Relaxed point defects in Ba3Sc2Zn2As2O5 (I4/mmm)

Each is one defect in a periodic cell, named by the atoms that it adds and removes. Nearby atoms may have rearranged, and its site needn't be the most stable one. Unless it was free, the lattice is the bulk crystal's, which may come from another functional.

One interstitial Ba atom (As18Ba28O45Sc18Zn18, charge +2), loosely relaxed in r2SCAN:
127
Lattice="12.5574 0 0 0 12.5574 0 6.2787 6.2787 14.2506" pbc="T T T"
O 4.177 0.009 0.011
Ba 2.113 2.114 0.01
Ba 6.239 2.114 0.011
Ba 10.455 2.09 0.011
O 0.008 4.178 0.012
O 4.177 4.178 0.008
O 8.345 4.177 0.014
Ba 2.113 6.24 0.011
Ba 6.238 6.24 0.013
Ba 10.455 6.266 0.015
O 4.175 8.347 0.015
O 8.455 8.455 0.014
O 12.458 8.454 0.015
Ba 2.088 10.456 0.009
Ba 6.265 10.456 0.016
O 8.452 12.46 0.011
O 12.456 12.458 0.008
Ba 10.455 10.451 1.391
Sc 4.176 4.177 1.996
Sc 8.358 4.177 1.992
Sc 12.554 4.178 1.99
Sc 8.291 8.293 2.047
Sc 12.619 8.293 2.047
Sc 4.176 8.358 1.993
Sc 4.177 12.554 1.988
Sc 8.294 12.619 2.044
Sc 12.616 12.617 2.04
O 12.568 2.089 2.246
O 10.456 4.178 2.236
O 4.179 10.457 2.236
O 2.089 12.567 2.245
O 4.177 2.089 2.264
O 8.344 2.09 2.251
O 2.089 4.176 2.264
O 6.264 4.176 2.265
O 4.177 6.264 2.266
O 8.342 6.263 2.253
O 12.571 6.265 2.253
O 2.089 8.344 2.254
O 6.262 8.34 2.254
O 6.265 12.57 2.251
O 10.454 8.285 2.496
O 8.284 10.454 2.491
O 12.625 10.456 2.495
O 10.455 12.624 2.489
Ba 2.105 2.106 3.992
Ba 6.248 2.108 3.995
Ba 10.457 2.12 4.019
Ba 2.108 6.248 3.997
Ba 6.247 6.247 3.997
Ba 10.456 6.236 4.022
Ba 2.121 10.458 4.02
Ba 6.237 10.458 4.021
Ba 10.46 10.458 4.505
As 8.373 4.178 5.646
As 12.544 4.179 5.644
As 4.179 8.373 5.646
As 4.18 12.545 5.645
As 4.179 4.179 5.724
As 8.345 8.345 5.673
As 12.576 8.344 5.672
As 8.345 12.576 5.67
As 12.574 12.575 5.673
Zn 6.334 4.175 7.112
Zn 10.461 4.179 7.127
Zn 14.582 4.175 7.113
Zn 4.175 6.335 7.112
Zn 8.367 6.271 7.128
Zn 12.547 6.27 7.127
Zn 6.271 8.367 7.129
Zn 14.651 8.367 7.13
Zn 4.18 10.462 7.127
Zn 6.271 12.548 7.127
Zn 14.65 12.548 7.129
Zn 4.175 14.583 7.114
Zn 8.367 14.652 7.129
Zn 12.547 14.651 7.129
Zn 10.464 8.31 7.171
Zn 8.31 10.465 7.17
Zn 12.611 10.461 7.169
Zn 10.459 12.612 7.169
As 6.295 6.295 8.598
As 10.456 6.261 8.617
As 14.614 6.293 8.598
As 6.263 10.457 8.616
As 10.461 10.462 8.561
As 14.653 10.457 8.616
As 6.293 14.617 8.599
As 14.614 14.616 8.599
As 10.454 14.653 8.617
Ba 16.732 16.736 9.765
Ba 16.734 8.401 10.249
Ba 8.384 8.385 10.276
Ba 12.527 8.385 10.275
Ba 8.384 12.53 10.277
Ba 12.529 12.531 10.279
Ba 16.733 12.515 10.253
Ba 8.399 16.735 10.251
Ba 12.512 16.734 10.253
O 16.734 6.35 11.778
O 16.735 14.567 11.787
O 6.349 16.735 11.784
O 14.565 16.735 11.781
O 8.367 6.291 12.021
O 12.54 6.29 12.021
O 6.288 8.369 12.022
O 10.454 8.369 12.006
O 14.62 8.369 12.022
O 8.367 10.458 12.006
O 12.545 10.457 12.007
O 16.735 10.456 12.039
O 6.287 12.542 12.024
O 10.455 12.546 12.008
O 14.621 12.544 12.028
O 8.368 14.623 12.025
O 12.542 14.624 12.03
O 10.452 16.736 12.039
Sc 6.339 6.341 12.227
Sc 14.568 6.341 12.228
Sc 6.338 14.572 12.232
Sc 14.573 14.574 12.233
Sc 10.454 6.276 12.284
Sc 6.275 10.456 12.285
Sc 10.456 10.457 12.27
Sc 14.638 10.456 12.287
Sc 10.455 14.639 12.288
Ba 16.734 16.741 12.886

One interstitial Zn atom (As18Ba27O45Sc18Zn19, charge +2), relaxed in r2SCAN:
127
Lattice="12.5574 0 0 0 12.5574 0 6.2787 6.2787 14.2506" pbc="T T T"
O 8.382 4.183 0.015
Sc 12.588 8.35 1.931
Sc 4.18 8.351 1.932
Sc 8.382 8.369 1.944
Sc 4.179 12.575 1.933
Sc 8.382 12.557 1.944
Sc 12.587 12.575 1.932
Sc 4.195 4.185 1.959
Sc 8.383 4.184 1.988
Sc 12.571 4.184 1.958
O 4.203 2.095 2.24
O 12.566 2.094 2.239
O 2.104 4.184 2.227
O 4.203 6.275 2.241
O 12.567 6.274 2.239
O 2.105 8.36 2.246
O 6.283 8.361 2.216
O 10.483 8.362 2.21
O 4.172 10.463 2.185
O 8.385 10.463 2.234
O 12.595 10.463 2.181
O 2.104 12.566 2.247
O 6.283 12.566 2.214
O 10.483 12.565 2.213
O 8.384 2.083 2.268
O 6.29 4.183 2.259
O 10.476 4.184 2.259
O 8.384 6.286 2.268
Ba 6.234 10.463 3.783
Ba 10.537 10.462 3.779
Ba 2.104 2.099 3.929
Ba 6.285 2.091 3.931
Ba 10.481 2.089 3.929
Ba 2.104 6.27 3.93
Ba 6.284 6.276 3.932
Ba 10.483 6.28 3.929
Ba 2.101 10.462 3.914
As 4.19 4.178 5.62
As 8.388 4.182 5.649
As 12.574 4.182 5.619
As 4.191 8.37 5.64
As 12.582 8.369 5.64
As 4.189 12.554 5.637
As 12.578 12.559 5.642
As 8.387 8.451 5.727
As 8.387 12.468 5.728
Zn 7.238 10.453 6.789
Zn 9.549 10.463 6.787
Zn 6.269 4.171 7.083
Zn 10.504 4.176 7.086
Zn 14.657 4.179 7.117
Zn 4.154 6.229 7.11
Zn 12.611 6.232 7.113
Zn 14.664 8.36 7.132
Zn 4.098 10.463 7.121
Zn 12.676 10.465 7.12
Zn 14.662 12.567 7.137
Zn 4.159 14.683 7.112
Zn 12.613 14.693 7.116
Zn 8.386 6.25 7.186
Zn 6.106 8.229 7.228
Zn 10.665 8.233 7.231
Zn 6.109 12.675 7.232
Zn 10.665 12.687 7.237
Zn 8.386 14.67 7.18
As 6.282 6.228 8.624
As 10.485 6.234 8.628
As 14.66 6.265 8.603
As 14.664 10.46 8.623
As 6.282 14.678 8.627
As 10.486 14.684 8.63
As 14.665 14.658 8.605
As 6.076 10.456 8.776
As 10.692 10.456 8.785
Ba 12.616 8.339 10.327
Ba 16.709 8.342 10.325
Ba 8.382 8.381 10.263
Ba 8.383 12.541 10.264
Ba 12.614 12.584 10.328
Ba 16.711 12.58 10.325
Ba 8.382 16.735 10.296
Ba 12.579 16.736 10.294
Ba 16.743 16.736 10.294
O 8.382 6.287 11.949
O 12.568 6.259 12.004
O 16.752 6.261 12.003
O 6.283 8.371 11.964
O 10.477 8.371 11.963
O 14.661 8.362 12.033
O 8.382 10.461 11.976
O 12.579 10.462 12.001
O 16.742 10.461 12.002
O 6.284 12.55 11.963
O 10.478 12.55 11.964
O 14.66 12.559 12.032
O 8.382 14.634 11.951
O 12.568 14.662 12.005
O 16.753 14.66 12.003
O 6.293 16.739 11.986
O 10.467 16.74 11.987
O 14.658 16.74 11.994
Sc 6.298 6.284 12.237
Sc 10.466 6.284 12.239
Sc 6.278 10.461 12.247
Sc 10.487 10.461 12.247
Sc 6.298 14.638 12.237
Sc 10.466 14.638 12.237
Sc 14.66 6.266 12.27
Sc 14.661 10.461 12.289
Sc 14.66 14.656 12.269
O 6.314 6.299 14.214
O 10.449 6.299 14.216
Ba 8.383 8.388 14.2
Ba 12.565 8.371 14.235
Ba 16.756 8.37 14.237
O 6.282 10.462 14.229
O 10.48 10.462 14.23
Ba 8.384 12.534 14.2
Ba 12.566 12.551 14.236
Ba 16.755 12.552 14.235
O 6.315 14.623 14.214
O 10.451 14.625 14.215
O 14.66 14.654 14.235
Ba 8.384 16.741 14.217
Ba 12.548 16.741 14.184
Ba 16.774 16.741 14.177
O 14.66 18.827 14.236

One interstitial Zn atom (As18Ba27O45Sc18Zn19, charge +1, atomic moments summing to 0.5 μB), loosely relaxed in r2SCAN:
127
Lattice="12.5574 0 0 0 12.5574 0 6.2787 6.2787 14.2506" pbc="T T T"
O 8.384 4.182 0.016
Sc 4.181 8.353 1.937
Sc 8.382 8.371 1.95
Sc 12.588 8.351 1.932
Sc 4.181 12.571 1.937
Sc 8.382 12.553 1.95
Sc 12.588 12.572 1.934
Sc 4.196 4.183 1.954
Sc 8.383 4.183 1.991
Sc 12.571 4.184 1.954
O 4.207 2.094 2.237
O 12.564 2.094 2.238
O 2.105 4.184 2.22
O 4.207 6.274 2.238
O 12.564 6.273 2.239
O 2.105 8.36 2.239
O 6.284 8.364 2.22
O 10.484 8.359 2.213
O 4.178 10.462 2.19
O 8.382 10.462 2.228
O 12.599 10.462 2.181
O 2.105 12.565 2.238
O 6.284 12.56 2.218
O 10.484 12.565 2.214
O 8.385 2.082 2.269
O 6.291 4.183 2.265
O 10.477 4.183 2.267
O 8.385 6.285 2.269
Ba 6.245 10.463 3.836
Ba 10.528 10.463 3.814
Ba 2.105 2.093 3.933
Ba 6.289 2.074 3.947
Ba 10.479 2.074 3.948
Ba 2.106 6.274 3.934
Ba 6.289 6.293 3.945
Ba 10.48 6.292 3.947
Ba 2.107 10.464 3.933
As 4.19 4.18 5.619
As 12.576 4.178 5.619
As 4.161 8.375 5.627
As 12.607 8.38 5.629
As 12.614 12.549 5.624
As 4.16 12.551 5.628
As 8.387 4.188 5.652
As 8.37 8.47 5.739
As 8.373 12.456 5.75
Zn 9.556 10.465 6.798
Zn 7.3 10.458 6.892
Zn 6.27 4.173 7.099
Zn 10.502 4.178 7.1
Zn 14.657 4.176 7.123
Zn 4.157 6.252 7.101
Zn 12.612 6.257 7.101
Zn 14.661 8.372 7.122
Zn 4.103 10.466 7.138
Zn 14.661 12.557 7.127
Zn 4.153 14.666 7.107
Zn 12.613 14.665 7.11
Zn 8.383 6.284 7.177
Zn 6.099 8.261 7.174
Zn 10.671 8.267 7.182
Zn 12.649 10.469 7.159
Zn 6.102 12.654 7.175
Zn 10.68 12.656 7.184
Zn 8.384 14.65 7.175
As 6.279 6.249 8.612
As 10.487 6.258 8.613
As 14.664 6.264 8.6
As 14.661 10.462 8.629
As 6.277 14.659 8.614
As 10.485 14.66 8.615
As 14.662 14.655 8.612
As 6.043 10.456 8.802
As 10.695 10.459 8.811
Ba 8.382 8.405 10.229
Ba 8.382 12.512 10.228
Ba 12.613 8.343 10.316
Ba 16.702 8.334 10.319
Ba 12.614 12.575 10.316
Ba 16.699 12.583 10.319
Ba 8.381 16.74 10.279
Ba 12.577 16.741 10.285
Ba 16.746 16.739 10.285
O 8.383 6.292 11.941
O 8.382 14.628 11.94
O 12.568 6.258 12.007
O 16.753 6.255 12.009
O 6.284 8.368 11.97
O 10.476 8.368 11.974
O 14.658 8.36 12.039
O 8.38 10.46 11.98
O 12.58 10.46 12.011
O 16.74 10.46 12.008
O 6.284 12.551 11.968
O 10.476 12.552 11.973
O 14.658 12.559 12.04
O 12.568 14.662 12.005
O 16.753 14.664 12.008
O 6.296 16.739 11.984
O 10.465 16.739 11.983
O 14.659 16.739 11.999
Sc 6.302 6.284 12.236
Sc 10.464 6.283 12.237
Sc 6.275 10.46 12.237
Sc 10.487 10.46 12.235
Sc 6.301 14.636 12.234
Sc 10.464 14.637 12.238
Sc 14.66 6.264 12.271
Sc 14.661 10.46 12.288
Sc 14.66 14.655 12.272
O 6.315 6.296 14.214
O 10.451 6.294 14.217
Ba 8.384 8.389 14.191
Ba 12.564 8.372 14.234
Ba 16.758 8.371 14.233
O 6.281 10.461 14.225
O 10.482 10.461 14.224
Ba 8.383 12.534 14.191
Ba 12.564 12.549 14.234
Ba 16.759 12.551 14.232
O 6.315 14.625 14.213
O 10.453 14.629 14.217
O 14.659 14.653 14.239
Ba 8.383 16.738 14.217
Ba 12.547 16.739 14.191
Ba 16.776 16.738 14.189
O 14.66 18.826 14.239

One interstitial Sc atom (As18Ba27O45Sc19Zn18, charge +3), relaxed in r2SCAN:
127
Lattice="12.5574 0 0 0 12.5574 0 6.2787 6.2787 14.2506" pbc="T T T"
Sc 10.46 10.458 1.948
Sc 4.18 4.18 1.976
Sc 8.376 4.18 1.962
Sc 12.541 4.179 1.961
Sc 8.297 8.298 1.957
Sc 12.619 8.295 1.955
Sc 4.179 8.376 1.961
Sc 4.179 12.541 1.961
Sc 8.296 12.618 1.956
Sc 12.62 12.62 1.956
O 4.183 2.077 2.239
O 8.396 2.07 2.223
O 12.522 2.071 2.224
O 2.077 4.18 2.238
O 6.283 4.179 2.239
O 4.182 6.283 2.239
O 8.396 6.29 2.223
O 12.523 6.288 2.226
O 2.07 8.394 2.225
O 6.289 8.396 2.224
O 2.071 12.521 2.224
O 6.288 12.522 2.224
O 10.459 4.178 2.256
O 4.182 10.459 2.256
O 10.46 12.417 2.348
O 10.459 8.5 2.354
O 8.502 10.459 2.353
O 12.418 10.458 2.351
Ba 2.099 2.098 3.964
Ba 6.264 2.1 3.969
Ba 10.454 2.09 3.992
Ba 2.102 6.259 3.967
Ba 6.261 6.258 3.967
Ba 10.456 6.264 3.988
Ba 2.093 10.459 3.989
Ba 6.268 10.461 3.991
Ba 10.453 10.461 4.778
As 8.372 4.176 5.64
As 12.549 4.176 5.638
As 4.175 8.372 5.64
As 4.175 12.549 5.639
As 4.179 4.179 5.651
As 8.329 8.33 5.699
As 12.58 8.329 5.701
As 8.329 12.581 5.701
As 12.578 12.578 5.701
Zn 6.281 4.176 7.114
Zn 10.463 4.175 7.119
Zn 14.636 4.174 7.112
Zn 8.362 6.233 7.146
Zn 12.562 6.232 7.15
Zn 4.176 6.282 7.114
Zn 6.233 8.362 7.146
Zn 14.676 8.362 7.15
Zn 4.176 10.463 7.119
Zn 6.233 12.562 7.15
Zn 14.671 12.559 7.148
Zn 4.175 14.637 7.112
Zn 8.362 14.676 7.149
Zn 12.559 14.671 7.148
Zn 10.451 8.256 7.209
Zn 8.256 10.453 7.21
Zn 12.653 10.451 7.209
Zn 10.45 12.653 7.212
As 10.456 10.455 8.545
As 10.459 6.235 8.638
As 6.275 6.276 8.601
As 14.64 6.275 8.606
As 6.234 10.46 8.639
As 14.676 10.46 8.639
As 6.275 14.64 8.607
As 14.637 14.637 8.606
As 10.459 14.676 8.64
Ba 16.735 16.735 10.039
Ba 8.37 8.37 10.265
Ba 12.537 8.374 10.267
Ba 16.737 8.364 10.264
Ba 8.373 12.54 10.266
Ba 12.537 12.54 10.266
Ba 16.733 12.549 10.261
Ba 8.364 16.736 10.261
Ba 12.547 16.732 10.264
O 16.735 6.256 11.911
O 16.734 14.656 11.913
O 6.255 16.735 11.912
O 14.655 16.735 11.91
O 8.363 6.271 11.997
O 12.549 6.27 11.996
O 6.27 8.364 11.998
O 10.453 8.365 11.996
O 14.639 8.363 11.997
O 8.365 10.456 11.996
O 12.545 10.457 11.995
O 16.733 10.458 12.018
O 6.269 12.549 11.997
O 10.454 12.546 11.996
O 14.64 12.55 12.001
O 8.363 14.641 11.998
O 12.549 14.641 12.002
O 10.454 16.734 12.018
Sc 6.308 6.309 12.212
Sc 10.456 6.274 12.248
Sc 14.604 6.309 12.21
Sc 6.273 10.456 12.248
Sc 10.456 10.456 12.25
Sc 14.637 10.456 12.25
Sc 6.308 14.605 12.211
Sc 10.456 14.638 12.248
Sc 14.604 14.605 12.213
Ba 16.733 16.736 13.451
Ba 8.396 8.396 14.209
Ba 12.518 8.396 14.209
Ba 16.736 8.39 14.174
O 10.457 10.458 14.24
O 14.645 10.456 14.237
O 18.824 10.457 14.235
Ba 8.395 12.519 14.209
Ba 12.518 12.518 14.212
Ba 16.736 12.524 14.177
O 10.456 14.645 14.236
O 14.702 14.703 14.227
O 18.771 14.698 14.225
Ba 8.389 16.735 14.176
Ba 12.523 16.735 14.175
O 10.456 18.825 14.235
O 14.698 18.771 14.225
O 18.773 18.773 14.227

One interstitial Sc atom (As18Ba27O45Sc19Zn18, charge +2, atomic moments summing to 0.8 μB), loosely relaxed in r2SCAN:
127
Lattice="12.5574 0 0 0 12.5574 0 6.2787 6.2787 14.2506" pbc="T T T"
Sc 8.305 8.305 1.922
Sc 12.611 8.304 1.919
Sc 8.304 12.61 1.922
Sc 12.61 12.61 1.921
Sc 4.179 4.179 1.972
Sc 8.373 4.179 1.957
Sc 12.542 4.179 1.956
Sc 4.178 8.373 1.956
Sc 4.179 12.542 1.956
Sc 10.457 10.457 2.14
O 4.18 2.079 2.239
O 8.379 2.077 2.23
O 12.538 2.077 2.23
O 2.079 4.178 2.239
O 6.279 4.179 2.24
O 4.181 6.279 2.24
O 8.379 6.281 2.23
O 12.537 6.281 2.231
O 2.077 8.378 2.231
O 6.28 8.378 2.23
O 2.077 12.537 2.23
O 6.281 12.537 2.23
O 10.458 4.179 2.258
O 10.458 8.422 2.271
O 4.181 10.458 2.258
O 8.424 10.458 2.274
O 12.492 10.457 2.271
O 10.458 12.491 2.275
Ba 2.094 2.094 3.962
Ba 6.266 2.092 3.962
Ba 10.456 2.073 3.968
Ba 2.093 6.263 3.962
Ba 6.267 6.265 3.963
Ba 10.456 6.283 3.969
Ba 2.075 10.459 3.967
Ba 6.287 10.46 3.968
Ba 10.45 10.465 4.931
As 8.372 4.178 5.644
As 12.547 4.18 5.645
As 4.176 8.372 5.643
As 4.178 12.547 5.645
As 4.177 4.178 5.662
As 8.321 8.322 5.74
As 12.596 8.321 5.742
As 8.322 12.595 5.741
As 12.595 12.596 5.745
Zn 6.282 4.177 7.114
Zn 10.46 4.175 7.116
Zn 14.638 4.178 7.118
Zn 4.177 6.282 7.115
Zn 4.176 10.461 7.116
Zn 4.178 14.638 7.117
Zn 8.355 6.229 7.163
Zn 12.565 6.228 7.17
Zn 10.458 8.242 7.243
Zn 6.229 8.355 7.163
Zn 14.689 8.353 7.17
Zn 8.242 10.459 7.243
Zn 12.672 10.457 7.243
Zn 6.228 12.564 7.168
Zn 14.687 12.564 7.171
Zn 10.456 12.672 7.243
Zn 8.353 14.689 7.168
Zn 12.565 14.688 7.17
As 6.268 6.268 8.613
As 14.647 6.269 8.621
As 10.456 10.455 8.568
As 6.268 14.648 8.62
As 14.646 14.646 8.621
As 10.455 6.219 8.653
As 6.22 10.455 8.654
As 14.693 10.456 8.657
As 10.456 14.692 8.658
Ba 16.73 16.738 10.09
Ba 8.375 8.375 10.259
Ba 12.538 8.374 10.257
Ba 16.731 8.369 10.257
Ba 8.376 12.536 10.256
Ba 12.536 12.535 10.26
Ba 16.732 12.54 10.261
Ba 8.372 16.734 10.257
Ba 12.543 16.736 10.259
O 16.735 6.283 11.918
O 16.734 14.631 11.916
O 6.28 16.734 11.914
O 14.628 16.734 11.921
O 8.371 6.277 11.969
O 12.54 6.279 11.969
O 6.275 8.37 11.968
O 10.455 8.365 11.995
O 14.632 8.371 11.97
O 8.365 10.457 11.995
O 12.545 10.455 11.996
O 16.734 10.454 12.015
O 6.278 12.54 11.966
O 10.454 12.545 11.995
O 14.631 12.54 11.971
O 8.371 14.633 11.968
O 12.54 14.634 11.97
O 10.455 16.734 12.014
Sc 6.311 6.311 12.194
Sc 10.456 6.273 12.24
Sc 14.601 6.311 12.193
Sc 6.272 10.456 12.24
Sc 10.455 10.455 12.245
Sc 14.638 10.456 12.24
Sc 6.311 14.6 12.191
Sc 10.456 14.639 12.239
Sc 14.6 14.6 12.193
Ba 16.735 16.735 13.505
O 6.278 6.279 14.194
O 14.634 6.279 14.194
Ba 8.391 8.391 14.2
Ba 12.523 8.39 14.204
Ba 16.735 8.373 14.181
O 6.268 10.456 14.229
O 10.456 10.456 14.238
O 14.644 10.456 14.23
Ba 8.39 12.523 14.203
Ba 12.523 12.524 14.202
Ba 16.735 12.541 14.178
O 6.278 14.634 14.192
O 10.455 14.644 14.228
O 14.634 14.635 14.194
Ba 8.373 16.735 14.18
Ba 12.541 16.735 14.181
O 10.455 18.825 14.229

O in place of one As atom (As17Ba27O46Sc18Zn18, charge +1), loosely relaxed in r2SCAN:
126
Lattice="12.5574 0 0 0 12.5574 0 6.2787 6.2787 14.2506" pbc="T T T"
O 4.18 4.18 0
O 8.378 4.181 -0.001
Ba 6.279 6.279 0.001
O 4.181 8.377 0
O 8.377 8.377 -0.001
Sc 12.558 12.558 1.905
Sc 4.185 4.184 1.983
Sc 8.375 4.184 1.983
Sc 12.558 4.178 1.977
Sc 4.185 8.374 1.983
Sc 8.375 8.374 1.983
Sc 12.559 8.38 1.978
Sc 4.18 12.558 1.978
Sc 8.381 12.558 1.978
O 6.28 4.181 2.24
O 4.183 6.28 2.24
O 8.379 6.28 2.241
O 12.56 6.28 2.23
O 6.28 8.378 2.241
O 6.281 12.558 2.23
O 4.178 2.089 2.257
O 8.384 2.09 2.258
O 12.559 2.071 2.288
O 2.089 4.176 2.258
O 10.47 4.178 2.258
O 2.09 8.383 2.258
O 10.47 8.382 2.258
O 4.179 10.47 2.257
O 8.382 10.47 2.258
O 12.56 10.489 2.289
O 2.071 12.558 2.287
O 10.488 12.558 2.289
Ba 2.093 2.092 3.948
Ba 10.467 2.094 3.947
Ba 2.095 10.468 3.948
Ba 10.466 10.465 3.948
Ba 6.279 2.091 3.955
Ba 2.092 6.279 3.955
Ba 6.278 6.279 3.956
Ba 10.468 6.279 3.956
Ba 6.279 10.467 3.957
As 12.56 4.121 5.646
As 4.184 4.184 5.634
As 8.374 4.18 5.636
As 4.181 8.375 5.636
As 8.369 8.369 5.636
As 12.556 8.442 5.645
As 4.125 12.561 5.644
As 8.443 12.556 5.642
O 12.568 12.561 6.305
Zn 6.275 4.182 7.116
Zn 10.461 4.182 7.112
Zn 14.653 4.186 7.113
Zn 4.183 6.276 7.115
Zn 8.36 6.273 7.115
Zn 12.56 6.286 7.14
Zn 6.273 8.36 7.115
Zn 10.458 8.36 7.11
Zn 14.649 8.361 7.112
Zn 4.183 10.462 7.113
Zn 8.36 10.458 7.111
Zn 12.562 10.555 7.136
Zn 6.286 12.56 7.141
Zn 10.551 12.56 7.137
Zn 14.581 12.561 7.137
Zn 8.361 14.649 7.112
Zn 12.559 14.569 7.135
Zn 4.188 14.654 7.114
As 6.275 6.274 8.6
As 10.469 6.274 8.585
As 14.644 6.274 8.593
As 6.274 10.468 8.586
As 10.474 10.475 8.561
As 14.636 10.474 8.566
As 6.275 14.643 8.594
As 10.473 14.634 8.565
As 14.637 14.638 8.569
Ba 8.375 8.377 10.266
Ba 12.554 8.369 10.29
Ba 16.738 8.377 10.271
Ba 8.368 12.553 10.291
Ba 12.556 12.555 10.306
Ba 16.745 12.554 10.291
Ba 8.376 16.738 10.271
Ba 12.555 16.744 10.292
Ba 16.738 16.738 10.271
O 8.373 6.278 11.97
O 12.556 6.278 12.005
O 16.74 6.278 11.971
O 6.277 8.372 11.971
O 10.459 8.371 11.992
O 14.652 8.371 11.992
O 8.372 10.46 11.993
O 12.557 10.463 11.999
O 16.741 10.46 11.994
O 6.276 12.556 12.006
O 10.461 12.556 11.999
O 14.65 12.556 11.997
O 8.372 14.652 11.992
O 12.557 14.65 11.997
O 16.742 14.653 11.994
O 6.276 16.74 11.971
O 10.459 16.741 11.994
O 14.652 16.741 11.994
Sc 6.278 6.278 12.219
Sc 10.462 6.278 12.262
Sc 14.651 6.278 12.262
Sc 6.279 10.462 12.261
Sc 10.466 10.466 12.269
Sc 14.647 10.466 12.269
Sc 10.466 14.647 12.269
Sc 14.648 14.648 12.269
Sc 6.278 14.651 12.262
O 6.278 6.278 14.203
O 10.44 6.279 14.247
O 14.675 6.279 14.247
Ba 8.382 8.381 14.215
Ba 12.558 8.37 14.246
Ba 16.733 8.382 14.217
O 6.28 10.439 14.246
Ba 8.37 12.558 14.247
Ba 16.745 12.558 14.247
O 6.28 14.676 14.247
Ba 8.382 16.733 14.215
Ba 12.558 16.745 14.245
Ba 16.733 16.733 14.217

O in place of one Ba atom (As18Ba26O46Sc18Zn18, charge -2), loosely relaxed in r2SCAN:
126
Lattice="12.5574 0 0 0 12.5574 0 6.2787 6.2787 14.2506" pbc="T T T"
O 4.18 0.006 0.005
O 4.124 4.123 0.01
O 0.013 4.216 0.002
O 4.107 8.449 0.025
O 8.434 8.433 0.01
O 12.554 8.377 0.005
Ba 2.095 10.463 0.005
O 8.34 12.544 0.001
O 12.559 12.556 0.029
Sc 4.179 4.197 1.977
Sc 8.356 4.202 1.962
Sc 12.55 4.213 1.982
Sc 4.173 8.384 1.992
Sc 8.361 8.377 1.976
Sc 12.551 8.384 1.985
Sc 4.174 12.566 1.986
Sc 8.344 12.566 1.98
Sc 12.538 12.577 2.014
O 12.541 2.123 2.235
O 6.267 4.188 2.244
O 4.166 6.29 2.242
O 8.372 6.291 2.243
O 6.268 8.395 2.241
O 10.435 12.576 2.235
O 4.171 2.099 2.282
O 8.346 2.103 2.25
O 2.081 4.205 2.273
O 10.456 4.213 2.251
O 12.55 6.301 2.298
O 2.076 8.391 2.288
O 10.46 8.386 2.281
O 4.168 10.482 2.286
O 8.351 10.477 2.269
O 12.541 10.477 2.269
O 2.081 12.577 2.267
O 6.257 12.564 2.296
Ba 2.075 2.128 3.95
Ba 10.417 2.141 3.946
Ba 6.27 6.288 3.929
Ba 10.431 10.483 3.949
Ba 6.254 2.1 3.975
Ba 2.093 6.298 3.977
Ba 10.46 6.301 3.978
Ba 2.077 10.486 3.993
Ba 6.256 10.469 3.979
As 12.441 12.672 5.489
As 8.353 4.206 5.647
As 4.203 8.361 5.645
As 4.177 4.187 5.654
As 12.548 4.232 5.671
As 8.372 8.376 5.657
As 4.109 12.527 5.747
As 8.322 12.571 5.666
As 12.591 8.446 5.753
Zn 12.282 10.615 6.981
Zn 14.501 12.826 6.976
Zn 6.272 4.178 7.124
Zn 10.444 4.177 7.141
Zn 4.177 6.278 7.123
Zn 8.374 6.284 7.131
Zn 6.286 8.378 7.132
Zn 10.437 12.611 7.145
Zn 8.377 14.665 7.142
Zn 12.507 14.666 7.149
Zn 14.64 4.174 7.183
Zn 12.567 6.3 7.174
Zn 14.688 8.321 7.197
Zn 10.43 8.4 7.189
Zn 4.248 10.435 7.201
Zn 8.386 10.482 7.18
Zn 6.254 12.559 7.176
Zn 4.152 14.68 7.185
O 13.744 11.371 8.036
As 14.654 6.228 8.64
As 6.281 6.272 8.599
As 10.466 6.279 8.623
As 6.332 10.465 8.639
As 10.438 10.506 8.634
As 6.278 14.649 8.625
As 10.465 14.646 8.622
As 14.612 14.671 8.636
As 14.895 10.226 8.79
Ba 8.377 8.375 10.304
Ba 12.557 8.405 10.31
Ba 8.421 12.563 10.318
Ba 16.707 12.554 10.314
Ba 8.37 16.743 10.302
Ba 12.548 16.693 10.321
Ba 16.741 16.737 10.301
Ba 16.776 8.338 10.353
O 8.366 6.276 12.021
O 12.55 6.278 11.988
O 16.749 6.266 12.034
O 14.666 8.347 12.011
O 6.286 8.362 12.035
O 10.447 8.366 11.984
O 16.765 10.446 12.013
O 8.368 10.456 11.982
O 6.279 12.563 11.99
O 8.361 14.665 11.989
O 16.747 14.666 11.985
O 6.278 16.746 12.02
O 14.659 16.743 11.98
O 10.444 16.752 11.989
O 12.558 10.374 12.201
Sc 14.623 10.49 12.238
O 10.372 12.562 12.237
O 14.737 12.554 12.2
O 12.551 14.737 12.234
Sc 6.285 6.269 12.306
Sc 10.466 6.28 12.265
Sc 14.632 6.271 12.263
Sc 6.284 10.48 12.264
Sc 10.498 10.5 12.263
Sc 6.276 14.647 12.265
Sc 10.491 14.623 12.282
Sc 14.612 14.614 12.265
Ba 12.56 12.556 14.055
Ba 8.373 8.392 14.235
Ba 12.557 8.403 14.224
Ba 16.724 8.39 14.242
O 14.694 10.418 14.249
Ba 8.395 12.563 14.247
Ba 16.709 12.556 14.226
Ba 12.55 16.717 14.239
Ba 16.723 16.741 14.236
